Relaxed structures from a DFT study of NH2 adsorbed on Rh(111) precovered with 1.3 (Cp) per nm²

They can include metastable forms and reference structures, such as a clean host or a free molecule. Learned potentials proposed many of the starting structures, and made any amorphous part.

A slab (C10H12NRh100), relaxed in rev-vdW-DF2 with the first 50 atoms held:
123
Lattice="13.4753 0 0 -6.7377 11.67 0 0 0 22.5" pbc="T T F"
Rh 0 1.556 6
Rh 2.695 1.556 6
Rh 5.39 1.556 6
Rh 8.085 1.556 6
Rh 10.78 1.556 6
Rh -1.347 3.89 6
Rh 1.348 3.89 6
Rh 4.043 3.89 6
Rh 6.738 3.89 6
Rh 9.433 3.89 6
Rh -2.695 6.224 6
Rh 0 6.224 6
Rh 2.695 6.224 6
Rh 5.39 6.224 6
Rh 8.085 6.224 6
Rh -4.043 8.558 6
Rh -1.347 8.558 6
Rh 1.348 8.558 6
Rh 4.043 8.558 6
Rh 6.738 8.558 6
Rh -5.39 10.892 6
Rh -2.695 10.892 6
Rh 0 10.892 6
Rh 2.695 10.892 6
Rh 5.39 10.892 6
Rh 1.348 0.778 8.2
Rh 4.043 0.778 8.2
Rh 6.738 0.778 8.2
Rh 9.433 0.778 8.2
Rh 12.128 0.778 8.2
Rh 0 3.112 8.2
Rh 2.695 3.112 8.2
Rh 5.39 3.112 8.2
Rh 8.085 3.112 8.2
Rh 10.78 3.112 8.2
Rh -1.347 5.446 8.2
Rh 1.348 5.446 8.2
Rh 4.043 5.446 8.2
Rh 6.738 5.446 8.2
Rh 9.433 5.446 8.2
Rh -2.695 7.78 8.2
Rh 0 7.78 8.2
Rh 2.695 7.78 8.2
Rh 5.39 7.78 8.2
Rh 8.085 7.78 8.2
Rh -4.043 10.114 8.2
Rh -1.347 10.114 8.2
Rh 1.348 10.114 8.2
Rh 4.043 10.114 8.2
Rh 6.738 10.114 8.2
Rh 10.78 -0.001 10.349
Rh 0.014 0 10.355
Rh -1.342 2.34 10.35
Rh 1.353 2.349 10.376
Rh 4.038 2.344 10.373
Rh 6.73 2.326 10.352
Rh 9.431 2.335 10.351
Rh -2.691 4.681 10.36
Rh 0.016 4.665 10.377
Rh 2.698 4.667 10.376
Rh 5.376 4.661 10.368
Rh 8.083 4.672 10.356
Rh -4.044 7.015 10.368
Rh -1.339 7.013 10.383
Rh 1.356 6.995 10.367
Rh 4.037 6.998 10.379
Rh 6.733 7.005 10.363
Rh -2.699 9.331 10.377
Rh -0.006 9.322 10.385
Rh 2.708 9.321 10.384
Rh 5.393 9.329 10.359
Rh 8.079 9.326 10.399
Rh -4.029 11.667 10.379
Rh -1.363 11.658 10.376
Rh 1.339 11.657 10.358
Rh 2.691 1.538 12.508
Rh -0.022 1.561 12.522
Rh 5.412 1.56 12.517
Rh 8.095 1.556 12.524
Rh 10.769 1.565 12.523
Rh -1.363 3.876 12.522
Rh 6.76 3.87 12.521
Rh 9.43 3.886 12.527
Rh -2.701 6.186 12.516
Rh -0.013 6.229 12.512
Rh 5.424 6.182 12.481
Rh 8.089 6.204 12.529
Rh 1.378 8.559 12.525
Rh -5.421 10.919 12.516
Rh 0.033 10.912 12.512
Rh 2.697 10.907 12.524
Rh 5.388 10.96 12.501
Rh 2.696 6.233 12.604
Rh -4.069 8.542 12.596
Rh 4.055 8.589 12.629
Rh 6.716 8.567 12.635
Rh 1.328 3.885 12.701
Rh 4.063 3.877 12.701
Rh -1.336 8.546 12.695
Rh -2.697 10.905 12.697
N 5.381 8.541 14.216
C 2.714 5.668 14.643
C -3.588 8.832 14.638
C 1.943 3.422 14.734
C 3.421 3.401 14.732
C 1.523 4.797 14.703
C 3.883 4.762 14.703
C -2.234 8.246 14.696
C -1.263 9.305 14.731
C -3.401 10.296 14.697
C -1.994 10.589 14.731
H 5.387 7.706 14.811
H 5.378 9.378 14.808
H 1.346 2.604 15.139
H 3.994 2.567 15.139
H 0.557 5.149 15.071
H 4.857 5.076 15.082
H -2.054 7.233 15.061
H -0.255 9.21 15.139
H -4.179 10.968 15.066
H -1.558 11.503 15.138
H 2.723 6.619 15.189
H -4.415 8.359 15.179

A slab (C10H12NRh100), relaxed in rev-vdW-DF2 with the first 50 atoms held:
123
Lattice="13.4753 0 0 -6.7377 11.67 0 0 0 22.5" pbc="T T F"
Rh 0 1.556 6
Rh 2.695 1.556 6
Rh 5.39 1.556 6
Rh 8.085 1.556 6
Rh 10.78 1.556 6
Rh -1.347 3.89 6
Rh 1.348 3.89 6
Rh 4.043 3.89 6
Rh 6.738 3.89 6
Rh 9.433 3.89 6
Rh -2.695 6.224 6
Rh 0 6.224 6
Rh 2.695 6.224 6
Rh 5.39 6.224 6
Rh 8.085 6.224 6
Rh -4.043 8.558 6
Rh -1.347 8.558 6
Rh 1.348 8.558 6
Rh 4.043 8.558 6
Rh 6.738 8.558 6
Rh -5.39 10.892 6
Rh -2.695 10.892 6
Rh 0 10.892 6
Rh 2.695 10.892 6
Rh 5.39 10.892 6
Rh 1.348 0.778 8.2
Rh 4.043 0.778 8.2
Rh 6.738 0.778 8.2
Rh 9.433 0.778 8.2
Rh 12.128 0.778 8.2
Rh 0 3.112 8.2
Rh 2.695 3.112 8.2
Rh 5.39 3.112 8.2
Rh 8.085 3.112 8.2
Rh 10.78 3.112 8.2
Rh -1.347 5.446 8.2
Rh 1.348 5.446 8.2
Rh 4.043 5.446 8.2
Rh 6.738 5.446 8.2
Rh 9.433 5.446 8.2
Rh -2.695 7.78 8.2
Rh 0 7.78 8.2
Rh 2.695 7.78 8.2
Rh 5.39 7.78 8.2
Rh 8.085 7.78 8.2
Rh -4.043 10.114 8.2
Rh -1.347 10.114 8.2
Rh 1.348 10.114 8.2
Rh 4.043 10.114 8.2
Rh 6.738 10.114 8.2
Rh 6.737 7 10.349
Rh -5.386 9.34 10.349
Rh 0.005 0.014 10.362
Rh 10.778 0.005 10.356
Rh 1.353 2.344 10.382
Rh 4.052 2.326 10.367
Rh 6.73 2.329 10.379
Rh 9.427 2.336 10.363
Rh -1.35 2.35 10.375
Rh -0.002 4.662 10.377
Rh 2.691 4.652 10.386
Rh 5.404 4.652 10.384
Rh 8.088 4.66 10.359
Rh 10.778 4.65 10.411
Rh -4.029 7.001 10.354
Rh -1.34 6.997 10.369
Rh 1.339 6.992 10.366
Rh 4.035 6.988 10.357
Rh -0.005 9.344 10.373
Rh 2.688 9.329 10.352
Rh 5.388 9.336 10.351
Rh -2.69 9.35 10.375
Rh -4.026 11.668 10.377
Rh -1.345 11.667 10.377
Rh 1.333 11.662 10.367
Rh -0.008 1.519 12.512
Rh 8.116 1.51 12.482
Rh 10.776 1.531 12.526
Rh 2.684 1.558 12.509
Rh 4.072 3.888 12.527
Rh -2.727 6.246 12.515
Rh 2.728 6.241 12.516
Rh 5.394 6.238 12.524
Rh 8.079 6.29 12.5
Rh -1.353 8.528 12.507
Rh 1.369 8.549 12.517
Rh -4.065 8.559 12.52
Rh 4.051 8.556 12.524
Rh 6.726 8.566 12.523
Rh -5.407 10.879 12.521
Rh 2.717 10.87 12.521
Rh 5.386 10.886 12.527
Rh 5.39 1.559 12.611
Rh 6.747 3.918 12.631
Rh 9.399 3.895 12.627
Rh 0.002 6.241 12.605
Rh -1.373 3.882 12.693
Rh 1.368 3.888 12.696
Rh -2.716 10.881 12.699
Rh 0.021 10.871 12.696
N 8.072 3.874 14.218
C 5.415 0.971 14.647
C -0.001 5.662 14.639
C 4.222 0.101 14.704
C 6.582 0.062 14.703
C -0.73 3.403 14.731
C 0.747 3.41 14.73
C -1.177 4.768 14.699
C 1.183 4.779 14.698
C -2.097 10.395 14.727
C -0.62 10.372 14.724
H 8.075 3.04 14.813
H 8.062 4.713 14.807
H 7.557 0.372 15.084
H 3.258 0.45 15.077
H -1.309 2.568 15.127
H 1.331 2.582 15.132
H -2.148 5.103 15.067
H 2.151 5.125 15.067
H -0.047 9.532 15.12
H -2.694 9.574 15.127
H 5.427 1.919 15.198
H -0.005 6.608 15.192

A slab (C10H12NRh100), relaxed in rev-vdW-DF2 with the first 50 atoms held:
123
Lattice="13.4753 0 0 -6.7377 11.67 0 0 0 22.5" pbc="T T F"
Rh 0 1.556 6
Rh 2.695 1.556 6
Rh 5.39 1.556 6
Rh 8.085 1.556 6
Rh 10.78 1.556 6
Rh -1.347 3.89 6
Rh 1.348 3.89 6
Rh 4.043 3.89 6
Rh 6.738 3.89 6
Rh 9.433 3.89 6
Rh -2.695 6.224 6
Rh 0 6.224 6
Rh 2.695 6.224 6
Rh 5.39 6.224 6
Rh 8.085 6.224 6
Rh -4.043 8.558 6
Rh -1.347 8.558 6
Rh 1.348 8.558 6
Rh 4.043 8.558 6
Rh 6.738 8.558 6
Rh -5.39 10.892 6
Rh -2.695 10.892 6
Rh 0 10.892 6
Rh 2.695 10.892 6
Rh 5.39 10.892 6
Rh 1.348 0.778 8.2
Rh 4.043 0.778 8.2
Rh 6.738 0.778 8.2
Rh 9.433 0.778 8.2
Rh 12.128 0.778 8.2
Rh 0 3.112 8.2
Rh 2.695 3.112 8.2
Rh 5.39 3.112 8.2
Rh 8.085 3.112 8.2
Rh 10.78 3.112 8.2
Rh -1.347 5.446 8.2
Rh 1.348 5.446 8.2
Rh 4.043 5.446 8.2
Rh 6.738 5.446 8.2
Rh 9.433 5.446 8.2
Rh -2.695 7.78 8.2
Rh 0 7.78 8.2
Rh 2.695 7.78 8.2
Rh 5.39 7.78 8.2
Rh 8.085 7.78 8.2
Rh -4.043 10.114 8.2
Rh -1.347 10.114 8.2
Rh 1.348 10.114 8.2
Rh 4.043 10.114 8.2
Rh 6.738 10.114 8.2
Rh 5.395 0.003 10.348
Rh 2.687 0.008 10.367
Rh 10.787 0.002 10.375
Rh 1.339 2.339 10.382
Rh 4.039 2.344 10.367
Rh 6.748 2.334 10.358
Rh 9.452 2.326 10.373
Rh 12.125 2.322 10.382
Rh -2.688 4.671 10.36
Rh 0.016 4.656 10.377
Rh 2.693 4.668 10.374
Rh 5.378 4.664 10.364
Rh 8.09 4.669 10.356
Rh -4.046 7.021 10.384
Rh -1.339 7 10.362
Rh 1.363 6.995 10.376
Rh 4.026 7.003 10.379
Rh 6.726 6.999 10.354
Rh -5.392 9.342 10.355
Rh -2.701 9.335 10.361
Rh 0.008 9.335 10.356
Rh 2.697 9.349 10.374
Rh 5.384 9.347 10.362
Rh -6.732 11.662 10.399
Rh 1.369 11.666 10.373
Rh 2.703 1.531 12.521
Rh 0.023 1.555 12.518
Rh 5.405 1.559 12.519
Rh 8.062 1.578 12.507
Rh -1.366 3.908 12.523
Rh 6.747 3.892 12.522
Rh 9.434 3.916 12.522
Rh -2.705 6.247 12.528
Rh -0.033 6.241 12.513
Rh 5.414 6.23 12.514
Rh 8.08 6.217 12.529
Rh 4.031 8.543 12.511
Rh 6.695 8.524 12.499
Rh -1.344 8.56 12.526
Rh 1.325 8.568 12.521
Rh -2.643 10.923 12.492
Rh -0.011 10.885 12.518
Rh 4.059 3.88 12.596
Rh -4.055 8.56 12.626
Rh -5.383 10.862 12.63
Rh 5.392 10.88 12.599
Rh 10.781 1.579 12.697
Rh 1.334 3.879 12.7
Rh 2.693 6.235 12.7
Rh 2.679 10.884 12.7
N -4.678 9.731 14.213
C 3.577 4.161 14.639
C 4.91 11.179 14.641
C 11.466 0.975 14.698
C 10.061 1.276 14.732
C 2.221 3.577 14.7
C 1.252 4.638 14.737
C 3.391 5.625 14.7
C 1.985 5.921 14.736
C 3.551 10.601 14.703
C 2.586 11.665 14.734
H 8.091 9.293 14.812
H -3.94 10.137 14.796
H 12.243 1.645 15.071
H 9.632 2.196 15.132
H 2.039 2.565 15.065
H 0.243 4.546 15.143
H 4.171 6.295 15.067
H 1.551 6.837 15.139
H 3.362 9.592 15.075
H 1.575 11.574 15.133
H 4.405 3.688 15.179
H 5.729 10.711 15.199

A slab (C10H12NRh100), relaxed in rev-vdW-DF2 with the first 50 atoms held:
123
Lattice="13.4753 0 0 -6.7377 11.67 0 0 0 22.5" pbc="T T F"
Rh 0 1.556 6
Rh 2.695 1.556 6
Rh 5.39 1.556 6
Rh 8.085 1.556 6
Rh 10.78 1.556 6
Rh -1.347 3.89 6
Rh 1.348 3.89 6
Rh 4.043 3.89 6
Rh 6.738 3.89 6
Rh 9.433 3.89 6
Rh -2.695 6.224 6
Rh 0 6.224 6
Rh 2.695 6.224 6
Rh 5.39 6.224 6
Rh 8.085 6.224 6
Rh -4.043 8.558 6
Rh -1.347 8.558 6
Rh 1.348 8.558 6
Rh 4.043 8.558 6
Rh 6.738 8.558 6
Rh -5.39 10.892 6
Rh -2.695 10.892 6
Rh 0 10.892 6
Rh 2.695 10.892 6
Rh 5.39 10.892 6
Rh 1.348 0.778 8.2
Rh 4.043 0.778 8.2
Rh 6.738 0.778 8.2
Rh 9.433 0.778 8.2
Rh 12.128 0.778 8.2
Rh 0 3.112 8.2
Rh 2.695 3.112 8.2
Rh 5.39 3.112 8.2
Rh 8.085 3.112 8.2
Rh 10.78 3.112 8.2
Rh -1.347 5.446 8.2
Rh 1.348 5.446 8.2
Rh 4.043 5.446 8.2
Rh 6.738 5.446 8.2
Rh 9.433 5.446 8.2
Rh -2.695 7.78 8.2
Rh 0 7.78 8.2
Rh 2.695 7.78 8.2
Rh 5.39 7.78 8.2
Rh 8.085 7.78 8.2
Rh -4.043 10.114 8.2
Rh -1.347 10.114 8.2
Rh 1.348 10.114 8.2
Rh 4.043 10.114 8.2
Rh 6.738 10.114 8.2
Rh 1.338 11.662 10.348
Rh 0.011 0 10.36
Rh 2.705 0.005 10.371
Rh -1.348 2.337 10.353
Rh 1.351 2.349 10.378
Rh 4.043 2.345 10.375
Rh 6.731 2.339 10.362
Rh 9.43 2.341 10.359
Rh 0.006 4.66 10.381
Rh 2.702 4.663 10.38
Rh 5.393 4.652 10.413
Rh 8.086 4.669 10.359
Rh 10.766 4.673 10.392
Rh -4.039 7.019 10.368
Rh -1.344 7.006 10.38
Rh 1.351 6.988 10.363
Rh 4.036 6.984 10.367
Rh 6.73 6.997 10.351
Rh -5.374 9.33 10.374
Rh -2.692 9.334 10.373
Rh -0.014 9.318 10.378
Rh 2.692 9.324 10.354
Rh 5.391 9.331 10.356
Rh -1.354 11.666 10.368
Rh 4.042 11.668 10.355
Rh -0.026 1.544 12.523
Rh 2.691 1.533 12.51
Rh 5.404 1.547 12.523
Rh 8.09 1.496 12.49
Rh 10.782 1.54 12.526
Rh -1.377 3.867 12.529
Rh -2.7 6.2 12.513
Rh -0.011 6.227 12.51
Rh 5.416 6.249 12.516
Rh 8.073 6.279 12.501
Rh 1.365 8.554 12.52
Rh 4.045 8.569 12.529
Rh 6.719 8.563 12.523
Rh -5.424 10.908 12.512
Rh 0.032 10.897 12.512
Rh 2.705 10.883 12.521
Rh 5.382 10.893 12.527
Rh 6.775 3.893 12.626
Rh 9.425 3.893 12.632
Rh 2.699 6.243 12.604
Rh -2.69 10.915 12.602
Rh 1.323 3.88 12.698
Rh 4.072 3.886 12.69
Rh -4.057 8.567 12.701
Rh -1.332 8.556 12.699
N 8.101 3.836 14.217
C 2.697 5.657 14.64
C -2.685 10.355 14.639
C 1.956 3.401 14.729
C 3.433 3.4 14.728
C 1.516 4.77 14.7
C 3.875 4.766 14.696
C -3.435 8.105 14.737
C -1.957 8.097 14.736
C -3.87 9.474 14.702
C -1.508 9.461 14.699
H 8.117 2.991 14.797
H 8.1 4.664 14.821
H 1.371 2.572 15.13
H 4.019 2.57 15.126
H 0.549 5.105 15.077
H 4.846 5.104 15.064
H -4.022 7.282 15.147
H -1.381 7.265 15.144
H -4.838 9.82 15.069
H -0.537 9.797 15.067
H 2.701 6.606 15.187
H -2.678 11.303 15.189
